Relaxed point defects in NbB (Cmcm)

Each is one defect in a periodic cell, named by the atoms that it adds and removes. Nearby atoms may have rearranged, and its site needn't be the most stable one. Unless it was free, the lattice is the bulk crystal's, which may come from another functional.

Ru in place of one Nb atom (B30Nb29Ru), relaxed in r2SCAN:
60
Lattice="0 8.744 -3.166 8.2485 4.372 0 0 0 -9.4979" pbc="T T T"
B 1.646 8.231 -11.871
Nb 3.289 10.032 -11.872
Nb 1.641 3.098 -10.275
B -0.001 4.889 -10.279
B 3.296 4.878 -10.289
Nb 0.001 7.482 -10.295
Nb 3.293 7.477 -10.295
Nb 6.605 7.469 -10.276
B 1.646 9.249 -10.296
B 4.952 9.25 -10.293
Ru 0.002 1.187 -8.713
B 3.301 3.869 -8.707
B 6.607 3.857 -8.705
Nb 1.641 5.653 -8.709
Nb 4.959 5.654 -8.707
B 1.649 8.238 -8.704
B 4.946 8.237 -8.707
B 8.244 8.279 -8.702
Nb 3.293 10.013 -8.711
Nb 6.601 10.027 -8.709
Nb 1.64 3.096 -7.138
Nb 4.958 3.103 -7.132
B -0.001 4.889 -7.132
B 3.296 4.877 -7.124
B 6.604 4.878 -7.129
Nb 3.296 7.469 -7.124
Nb 6.605 7.467 -7.137
B 4.953 9.247 -7.123
B 1.641 9.259 -7.123
Nb 8.246 11.858 -7.122
Nb 0.002 1.278 -5.569
B 3.301 3.861 -5.542
B 6.597 3.867 -5.538
Nb 1.646 5.64 -5.544
Nb 4.959 5.644 -5.546
B 1.649 8.234 -5.542
B 4.947 8.234 -5.542
B 8.247 8.226 -5.545
Nb 3.29 10.012 -5.537
Nb 6.601 10.011 -5.543
Nb 1.648 3.101 -3.958
Nb 4.946 3.101 -3.957
B 0 4.883 -3.962
B 3.299 4.882 -3.957
B 6.609 4.891 -3.957
Nb 0.002 7.471 -3.953
Nb 6.6 7.475 -3.955
B 1.644 9.251 -3.953
B 4.95 9.255 -3.955
Nb 3.298 7.479 -3.95
B 0.001 3.853 -2.368
B 3.303 3.86 -2.371
B 6.599 3.864 -2.375
Nb 1.647 5.629 -2.37
Nb 4.958 5.643 -2.369
B 4.945 8.236 -2.373
Nb 6.608 10.002 -2.371
Nb 0 1.28 -2.348
Nb 4.955 3.106 -0.782
B 6.606 4.879 -0.787

Ru in place of one B atom (B29Nb30Ru), relaxed in r2SCAN:
60
Lattice="0 8.744 -3.166 8.2485 4.372 0 0 0 -9.4979" pbc="T T T"
B 1.674 8.202 -11.876
Nb 3.301 10.019 -11.874
B 0.003 4.979 -10.418
Nb 6.516 7.443 -10.354
B 3.304 4.89 -10.292
Nb 0.004 7.474 -10.287
Nb 3.3 7.477 -10.286
B 1.656 9.257 -10.284
B 4.948 9.258 -10.288
Nb 0.003 1.164 -8.702
Ru 0.006 3.714 -8.701
B 6.58 3.831 -8.707
B 3.321 3.861 -8.705
Nb 4.952 5.643 -8.706
Nb 1.687 5.681 -8.7
B 1.646 8.246 -8.705
B 4.936 8.23 -8.704
Nb 3.303 10.013 -8.698
Nb 6.572 10.053 -8.702
Nb 1.75 3.066 -7.055
Nb 4.96 3.105 -7.118
B 3.309 4.888 -7.117
B 6.6 4.885 -7.119
Nb 6.509 7.44 -7.058
Nb 0.004 7.495 -7.118
Nb 3.295 7.478 -7.121
B 1.661 9.266 -7.121
B 4.948 9.261 -7.119
B 0.005 4.986 -6.994
Nb 0.006 1.28 -5.534
B 0.005 3.883 -5.504
B 3.337 3.883 -5.517
B 6.614 3.875 -5.537
Nb 1.668 5.648 -5.525
Nb 4.955 5.649 -5.532
B 1.653 8.234 -5.536
B 4.92 8.256 -5.518
Nb 3.304 10.021 -5.542
Nb 6.588 10.019 -5.526
Nb 1.658 3.113 -3.957
Nb 4.961 3.105 -3.955
B 0.003 4.881 -3.954
B 3.324 4.886 -3.957
B 6.598 4.893 -3.955
Nb 0.004 7.464 -3.963
Nb 3.303 7.479 -3.96
Nb 6.6 7.484 -3.957
B 1.653 9.249 -3.959
B 4.935 9.257 -3.957
Nb 0.004 1.275 -2.378
B 0.004 3.875 -2.414
B 3.336 3.884 -2.394
B 6.604 3.862 -2.372
Nb 1.667 5.649 -2.388
Nb 4.952 5.649 -2.379
B 4.92 8.255 -2.394
Nb 6.584 10.019 -2.387
Nb 1.742 3.071 -0.857
Nb 4.955 3.109 -0.795
B 6.601 4.878 -0.793
